Relaxed structures from a DFT study of one Re atom on free-standing monolayer 1H-TaS2 with one Ta vacancy

They can include metastable forms and reference structures, such as a clean host or a free molecule. Learned potentials proposed many of the starting structures, and made any amorphous part.

A slab (ReS32Ta15, net moment 2 μB), relaxed in rev-vdW-DF2:
48
Lattice="13.3021 0 0 -6.6511 11.52 0 0 0 17" pbc="T T F"
S 4.747 10.429 6.485
S 8.35 4.822 6.725
S 3.289 7.603 6.749
S 1.572 10.579 6.743
S 6.621 1.924 6.773
S 10.016 1.945 6.754
S 1.636 4.74 6.84
S -1.649 4.806 6.792
S 4.971 4.776 6.771
S -3.32 7.685 6.796
S -0.035 7.658 6.834
S 6.686 7.703 6.754
S -1.736 10.572 6.845
S 3.258 1.882 6.913
S -0.01 1.814 7.062
S -5.106 10.607 7.066
Ta 4.958 8.758 8.219
Ta 3.416 11.437 8.218
Ta 6.606 0.002 8.336
Ta 8.304 2.931 8.294
Ta -3.318 5.75 8.347
Ta 3.303 5.723 8.337
Ta 6.683 5.725 8.292
Ta -4.94 8.659 8.348
Ta 1.679 8.664 8.306
Ta -1.626 2.909 8.351
Ta 5.024 2.904 8.4
Ta -0.007 5.717 8.393
Ta -1.716 8.666 8.394
Ta 3.285 0.006 8.514
Ta 1.659 2.868 8.513
S 9.979 1.872 9.814
S 3.364 7.696 9.826
S 6.609 7.71 9.81
S 1.692 10.596 9.831
S 4.972 10.554 9.807
S 6.74 1.92 9.897
S 8.319 4.805 9.896
S 5.028 4.883 9.899
S -3.313 7.639 9.949
S 0.023 7.693 9.89
S -1.685 4.832 9.955
S 1.689 4.862 9.988
S -1.602 10.564 9.982
S 3.578 2.082 10.183
S -0.144 2.163 10.272
S -4.839 10.289 10.303
Re 1.675 0.952 10.515

A slab (ReS32Ta15, net moment 2 μB), relaxed in rev-vdW-DF2:
48
Lattice="13.3021 0 0 -6.6511 11.52 0 0 0 17" pbc="T T F"
S 0.005 1.856 6.926
S 3.317 1.92 6.939
S 6.643 1.918 6.932
S 1.669 4.777 6.932
S 4.985 4.802 6.932
S 8.311 4.808 6.933
S -3.349 7.697 6.94
S 3.349 7.686 6.932
S 6.647 7.688 6.939
S -5.051 10.596 6.941
S -1.689 10.571 6.94
S 5.046 10.588 6.925
S 9.97 1.924 6.957
S -1.672 4.783 6.953
S -0.001 7.681 6.968
S 1.673 10.577 6.953
Ta 3.263 0.005 8.5
Ta 6.636 0.004 8.5
Re 13.29 0.007 8.5
Ta -1.602 2.814 8.5
Ta 1.629 2.834 8.5
Ta 4.981 2.889 8.5
Ta 8.287 2.895 8.5
Ta 0.025 5.704 8.5
Ta 3.323 5.762 8.5
Ta 6.639 5.762 8.5
Ta 9.966 5.771 8.5
Ta 1.724 8.647 8.5
Ta -1.692 8.657 8.5
Ta 5.011 8.693 8.5
Ta 8.278 8.692 8.5
Ta 3.413 11.5 8.5
S 9.97 1.924 10.042
S -1.672 4.783 10.047
S -0.001 7.681 10.032
S 1.673 10.577 10.047
S 0.005 1.856 10.075
S 3.317 1.92 10.061
S 6.644 1.918 10.068
S 1.669 4.777 10.068
S 4.984 4.802 10.068
S 8.311 4.808 10.067
S -3.349 7.697 10.06
S 3.349 7.686 10.068
S 6.647 7.688 10.061
S -5.051 10.596 10.059
S -1.689 10.571 10.06
S 5.046 10.588 10.074

A slab (ReS32Ta15, net moment 2 μB), relaxed in rev-vdW-DF2:
48
Lattice="13.3021 0 0 -6.6511 11.52 0 0 0 17" pbc="T T F"
S 6.649 1.9 6.64
S 4.965 4.814 6.637
S 8.329 4.812 6.639
S 3.3 1.906 6.673
S 10.001 1.905 6.683
S -1.678 4.82 6.674
S 1.678 4.818 6.661
S -3.32 7.657 6.667
S -0.002 7.681 6.736
S 3.317 7.658 6.662
S 6.65 7.71 6.673
S -1.641 10.568 6.667
S 1.638 10.564 6.673
S -0.005 1.893 6.783
S -5.015 10.575 6.77
S 5.008 10.576 6.781
Ta 6.656 0.01 8.246
Ta -1.621 2.902 8.211
Ta 1.618 2.902 8.198
Ta 5.04 2.918 8.203
Ta 8.252 2.917 8.209
Ta 6.645 5.696 8.203
Ta 3.323 5.762 8.245
Ta 9.969 5.75 8.246
Ta -4.943 8.674 8.201
Ta 4.946 8.669 8.199
Ta -3.333 11.463 8.201
Ta 3.329 11.471 8.211
Ta 0.012 5.7 8.254
Ta -1.721 8.674 8.253
Ta 1.721 8.661 8.254
S 3.318 1.917 9.725
S 9.976 1.92 9.734
S 6.65 7.688 9.724
S 6.645 1.928 9.798
S -1.684 4.829 9.818
S 1.683 4.819 9.821
S 4.988 4.8 9.797
S 8.303 4.801 9.798
S -3.321 7.653 9.817
S -0.003 7.682 9.765
S 3.319 7.653 9.821
S -1.637 10.57 9.817
S 1.627 10.565 9.819
S -0.001 2.165 10.017
S -4.784 10.441 10.017
S 4.778 10.438 10.018
Re 13.297 0.003 10.363
